Relaxed structures from a DFT study of Zn on Ga's site next to interstitial H in InGaZnO4 (P2/m); Ga and Zn ordered in rows

They can include metastable forms, forms that only their symmetry keeps from distorting, and reference structures, such as a clean host or a free molecule. Many lattices were held, and may come from another functional. Learned potentials proposed many of the starting structures, and made any amorphous part.

A supercell with the defect (11 Ga, 1 H, 12 In, 48 O and 13 Zn atoms), relaxed in r2SCAN:
85
Lattice="1.6403 4.7527 -8.5799 1.5974 -6.6892 -8.6074 -9.9304 5.6838 -0.0275" pbc="T T T"
O -0.13 -0.084 -16.944
O -4.995 2.805 -16.852
O -1.774 0.873 -15.025
O -6.624 3.784 -14.928
Zn -0.07 -0.033 -14.65
Ga -5.008 2.807 -14.705
O -3.378 -0.053 -12.771
O -5.019 2.807 -12.766
O -6.645 5.659 -12.796
O -0.034 -0.029 -12.671
O -1.698 2.841 -12.656
O 1.615 -2.884 -12.603
In -1.717 0.914 -11.667
In 1.631 0.933 -11.707
In -0.056 -1.925 -11.615
In -5.02 0.905 -11.632
In -6.669 3.765 -11.647
In -3.347 3.77 -11.602
In 1.599 -4.786 -11.444
O -0.104 -3.823 -10.578
O -1.726 -0.982 -10.613
O -3.372 1.848 -10.613
O -0.014 1.901 -10.616
O -5.035 4.713 -10.629
O -6.688 7.551 -10.639
O -5.032 -1.011 -10.53
O 1.619 -0.925 -10.5
O -6.656 1.879 -10.495
O -1.65 4.722 -10.493
Ga -0.051 1.877 -8.756
Zn -6.663 7.576 -8.662
Zn -0.065 -3.837 -8.606
Ga -5.039 -1.009 -8.585
Zn -1.702 -0.984 -8.612
Ga 1.612 -0.952 -8.56
Ga -6.669 1.859 -8.552
Zn -3.355 1.878 -8.607
Zn -5.002 4.731 -8.647
Ga -1.686 4.718 -8.557
Zn 1.629 4.712 -8.584
Ga -3.348 7.578 -8.558
O -3.429 -1.981 -8.41
O -5.07 0.866 -8.408
O -6.71 3.752 -8.379
O 0.029 -1.899 -8.277
O -8.281 0.908 -8.311
O -1.594 0.985 -8.311
O 1.517 0.952 -8.297
O -0.081 3.691 -8.282
O -3.3 3.831 -8.298
O -4.965 6.664 -8.27
O -6.706 1.847 -6.453
O -1.659 -1.073 -6.382
O -5.056 -1.01 -6.439
O -3.417 1.963 -6.387
O -8.329 4.696 -6.445
O -1.724 4.716 -6.412
O 0.019 -3.813 -6.326
O -4.94 4.772 -6.319
O -6.57 7.615 -6.302
Zn -1.845 0.849 -6.184
Ga -8.298 0.913 -6.153
Zn -3.367 -1.953 -6.054
Ga -0.018 -1.917 -6.147
O -0.028 1.884 -6.096
Ga -3.335 3.795 -6.101
Ga -4.965 6.641 -6.108
Zn -5.017 0.915 -6.025
Zn -6.632 3.775 -6.041
Zn -0.013 3.882 -5.997
Zn -8.215 6.594 -6.029
H -0.259 1.744 -5.162
O 0.004 -1.902 -4.203
O -3.314 3.799 -4.155
O -1.625 0.985 -4.112
O -6.605 3.786 -4.063
O -4.957 0.925 -4.049
O -8.285 6.661 -4.024
In -1.664 -0.936 -3.132
In -6.63 1.873 -3.05
In -8.285 4.726 -3.056
In -3.304 1.886 -3.045
In -4.963 4.737 -3.019
O -0.036 -0.069 -1.978
O -4.965 2.822 -1.919

A supercell with the defect (11 Ga, 1 H, 12 In, 48 O and 13 Zn atoms), relaxed in HSE06:
85
Lattice="1.6403 4.7527 -8.5799 1.5974 -6.6892 -8.6074 -9.9304 5.6838 -0.0275" pbc="T T T"
O -0.137 -0.088 -16.951
O -4.992 2.808 -16.856
O -1.781 0.864 -15.017
O -6.615 3.792 -14.92
Ga -5.004 2.809 -14.694
Zn -0.07 -0.035 -14.641
O -3.379 -0.053 -12.759
O -5.021 2.805 -12.757
O -6.649 5.661 -12.789
O -0.034 -0.026 -12.657
O 1.615 -2.878 -12.595
O -1.697 2.839 -12.641
In -1.718 0.913 -11.662
In 1.63 0.935 -11.704
In -0.057 -1.925 -11.616
In -5.02 0.905 -11.627
In -6.669 3.765 -11.649
In -3.346 3.769 -11.602
In 1.6 -4.784 -11.452
O -6.687 7.553 -10.652
O -0.101 -3.824 -10.593
O -1.726 -0.984 -10.623
O -3.374 1.848 -10.622
O -0.013 1.903 -10.618
O -5.035 4.711 -10.642
O -5.031 -1.012 -10.536
O 1.621 -0.925 -10.509
O -6.658 1.878 -10.503
O -1.65 4.723 -10.5
Ga -0.051 1.878 -8.764
Zn -5.003 4.73 -8.655
Zn -6.659 7.579 -8.671
Zn -0.065 -3.836 -8.615
Ga -5.042 -1.014 -8.592
Zn -1.701 -0.986 -8.615
Ga 1.609 -0.955 -8.572
Ga -6.673 1.856 -8.561
Zn -3.357 1.88 -8.609
Ga -1.692 4.717 -8.566
Zn 1.632 4.717 -8.596
Ga -3.353 7.573 -8.565
O -3.439 -1.99 -8.415
O -5.081 0.858 -8.414
O -6.718 3.746 -8.386
O 0.036 -1.897 -8.285
O -8.278 0.912 -8.318
O 1.514 0.947 -8.312
O -1.588 0.988 -8.315
O -0.087 3.692 -8.294
O -3.297 3.835 -8.305
O -4.961 6.664 -8.277
O -6.712 1.844 -6.45
O -1.654 -1.078 -6.38
O -5.06 -1.016 -6.429
O -3.418 1.971 -6.384
O -8.336 4.696 -6.44
O -1.731 4.712 -6.404
O 0.026 -3.809 -6.321
O -4.934 4.777 -6.308
O -6.56 7.62 -6.293
Zn -1.841 0.851 -6.186
Ga -0.016 -1.916 -6.141
Ga -8.295 0.917 -6.144
O -0.024 1.888 -6.091
Ga -3.335 3.797 -6.09
Ga -4.963 6.641 -6.094
Zn -3.367 -1.96 -6.044
Zn -5.02 0.915 -6.018
Zn -6.635 3.774 -6.036
Zn -0.012 3.887 -5.994
Zn -8.211 6.595 -6.023
H -0.261 1.745 -5.163
O 0 -1.903 -4.197
O -1.625 0.984 -4.107
O -6.605 3.786 -4.052
O -3.318 3.797 -4.146
O -4.957 0.925 -4.037
O -8.281 6.661 -4.014
In -1.664 -0.934 -3.132
In -8.284 4.727 -3.059
In -6.63 1.873 -3.049
In -3.303 1.885 -3.044
In -4.965 4.735 -3.017
O -0.033 -0.064 -1.994
O -4.964 2.821 -1.925

A supercell with the defect (11 Ga, 1 H, 12 In, 48 O and 13 Zn atoms), relaxed in PBEsol:
85
Lattice="1.6403 4.7527 -8.5799 1.5974 -6.6892 -8.6074 -9.9304 5.6838 -0.0275" pbc="T T T"
O -0.126 -0.082 -16.942
O -4.996 2.806 -16.85
O -1.773 0.87 -15.027
O -6.629 3.781 -14.93
Ga -5.007 2.807 -14.703
Zn -0.069 -0.037 -14.649
O -3.376 -0.051 -12.771
O -5.017 2.809 -12.764
O -6.643 5.66 -12.793
O -0.032 -0.028 -12.672
O -1.695 2.843 -12.659
O 1.618 -2.88 -12.6
In -1.715 0.915 -11.668
In 1.633 0.934 -11.705
In -0.053 -1.924 -11.615
In -5.017 0.906 -11.632
In -6.666 3.767 -11.644
In -3.343 3.772 -11.605
In 1.607 -4.782 -11.444
O -0.101 -3.823 -10.577
O -1.724 -0.982 -10.614
O -3.369 1.85 -10.613
O -0.014 1.903 -10.619
O -5.029 4.715 -10.627
O -6.686 7.552 -10.635
O -5.028 -1.01 -10.531
O 1.621 -0.923 -10.499
O -6.651 1.881 -10.494
O -1.647 4.725 -10.497
Ga -0.052 1.876 -8.759
Zn -6.665 7.578 -8.66
Zn -0.062 -3.837 -8.607
Ga -5.037 -1.009 -8.586
Zn -1.699 -0.987 -8.618
Ga 1.612 -0.951 -8.558
Ga -6.668 1.859 -8.551
Zn -3.355 1.882 -8.613
Zn -5.001 4.733 -8.647
Ga -1.684 4.718 -8.559
Zn 1.63 4.713 -8.584
Ga -3.348 7.578 -8.561
O -3.425 -1.981 -8.407
O -5.066 0.867 -8.405
O -6.706 3.754 -8.374
O 0.028 -1.901 -8.276
O -8.282 0.906 -8.308
O -1.597 0.982 -8.317
O 1.517 0.956 -8.291
O -0.078 3.69 -8.279
O -3.299 3.833 -8.297
O -4.967 6.664 -8.269
O -6.705 1.847 -6.452
O -1.662 -1.076 -6.388
O -5.053 -1.01 -6.438
O -3.419 1.962 -6.394
O -8.33 4.702 -6.446
O -1.718 4.715 -6.413
O 0.016 -3.814 -6.327
O -4.942 4.77 -6.321
O -6.576 7.613 -6.304
Zn -1.855 0.841 -6.206
Ga -8.299 0.911 -6.151
Zn -3.368 -1.958 -6.055
Ga -0.018 -1.916 -6.145
O -0.041 1.879 -6.079
Ga -3.333 3.795 -6.103
Ga -4.967 6.641 -6.109
Zn -5.018 0.916 -6.026
Zn -6.636 3.777 -6.042
Zn -0.013 3.869 -5.992
Zn -8.23 6.601 -6.023
H -0.323 1.714 -5.14
O 0.005 -1.901 -4.201
O -3.311 3.799 -4.157
O -4.954 0.928 -4.053
O -1.616 0.99 -4.123
O -6.606 3.787 -4.066
O -8.281 6.66 -4.021
In -1.662 -0.932 -3.135
In -6.629 1.875 -3.05
In -8.283 4.727 -3.053
In -3.3 1.888 -3.048
In -4.962 4.737 -3.025
O -0.035 -0.066 -1.976
O -4.963 2.823 -1.923

A supercell with the defect (11 Ga, 1 H, 12 In, 48 O and 13 Zn atoms), relaxed in RPBE:
85
Lattice="1.6403 4.7527 -8.5799 1.5974 -6.6892 -8.6074 -9.9304 5.6838 -0.0275" pbc="T T T"
O -0.126 -0.083 -16.947
O -4.997 2.805 -16.856
O -1.773 0.872 -15.022
O -6.627 3.782 -14.925
Zn -0.068 -0.034 -14.65
Ga -5.005 2.809 -14.701
O -3.376 -0.054 -12.771
O -5.013 2.811 -12.764
O -6.64 5.659 -12.795
O -0.034 -0.028 -12.675
O -1.701 2.842 -12.66
O 1.615 -2.887 -12.606
In -1.716 0.915 -11.666
In 1.632 0.934 -11.709
In -0.054 -1.924 -11.615
In -5.019 0.905 -11.639
In -6.668 3.765 -11.649
In -3.345 3.77 -11.594
In 1.599 -4.786 -11.438
O -0.108 -3.821 -10.573
O -1.724 -0.979 -10.607
O -3.372 1.844 -10.608
O -0.013 1.904 -10.618
O -5.034 4.714 -10.622
O -6.689 7.55 -10.634
O -5.033 -1.01 -10.533
O 1.62 -0.922 -10.502
O -6.65 1.882 -10.497
O -1.643 4.722 -10.497
Ga -0.053 1.877 -8.757
Zn -6.669 7.576 -8.66
Zn -0.065 -3.838 -8.603
Ga -5.039 -1.009 -8.588
Zn -1.702 -0.983 -8.612
Ga 1.613 -0.951 -8.564
Ga -6.668 1.859 -8.555
Zn -3.354 1.878 -8.608
Zn -5.002 4.732 -8.643
Ga -1.683 4.717 -8.562
Zn 1.625 4.71 -8.584
Ga -3.349 7.577 -8.561
O -3.425 -1.979 -8.415
O -5.065 0.867 -8.409
O -6.707 3.753 -8.379
O 0.028 -1.899 -8.285
O -8.281 0.905 -8.321
O -1.596 0.983 -8.313
O 1.517 0.956 -8.288
O -0.078 3.69 -8.272
O -3.299 3.83 -8.307
O -4.969 6.666 -8.274
O -1.66 -1.077 -6.377
O -5.053 -1.009 -6.437
O -6.705 1.847 -6.449
O -3.421 1.965 -6.385
O -8.328 4.696 -6.442
O -1.723 4.718 -6.407
O 0.017 -3.816 -6.323
O -4.943 4.77 -6.323
O -6.574 7.616 -6.301
Zn -1.851 0.846 -6.185
Ga -8.297 0.912 -6.151
Zn -3.37 -1.956 -6.055
Ga -0.016 -1.916 -6.145
O -0.038 1.88 -6.092
Ga -3.333 3.796 -6.097
Ga -4.966 6.641 -6.108
Zn -5.019 0.914 -6.023
Zn -6.632 3.775 -6.041
Zn -0.014 3.878 -5.997
Zn -8.222 6.597 -6.032
H -0.272 1.739 -5.15
O 0.008 -1.901 -4.204
O -3.312 3.803 -4.154
O -4.956 0.924 -4.052
O -1.62 0.992 -4.122
O -6.603 3.787 -4.067
O -8.29 6.663 -4.029
In -1.664 -0.934 -3.144
In -8.284 4.727 -3.056
In -6.63 1.874 -3.048
In -3.303 1.886 -3.049
In -4.962 4.737 -3.016
O -0.04 -0.075 -1.975
O -4.964 2.82 -1.921
